Relaxed crystal structures

NdSiBO5 (P31), relaxed in r2SCAN+rVV10:
{"group": "P3_1", "cell": {"a": 6.81, "c": 6.61}, "sites": [["Nd", "3a", 0.0009, 0.4171, 0], ["Si", "3a", 0.4173, -0.0021, 0.164], ["B", "3a", 0.1164, 0.1002, 0.3618], ["O", "3a", 0.0672, 0.0119, 0.5647], ["O", "3a", 0.1401, 0.3323, 0.3484], ["O", "3a", 0.1487, 0.6045, 0.6655], ["O", "3a", 0.3522, 0.1565, 0.3072], ["O", "3a", 0.5234, 0.3892, 0.6669]]}
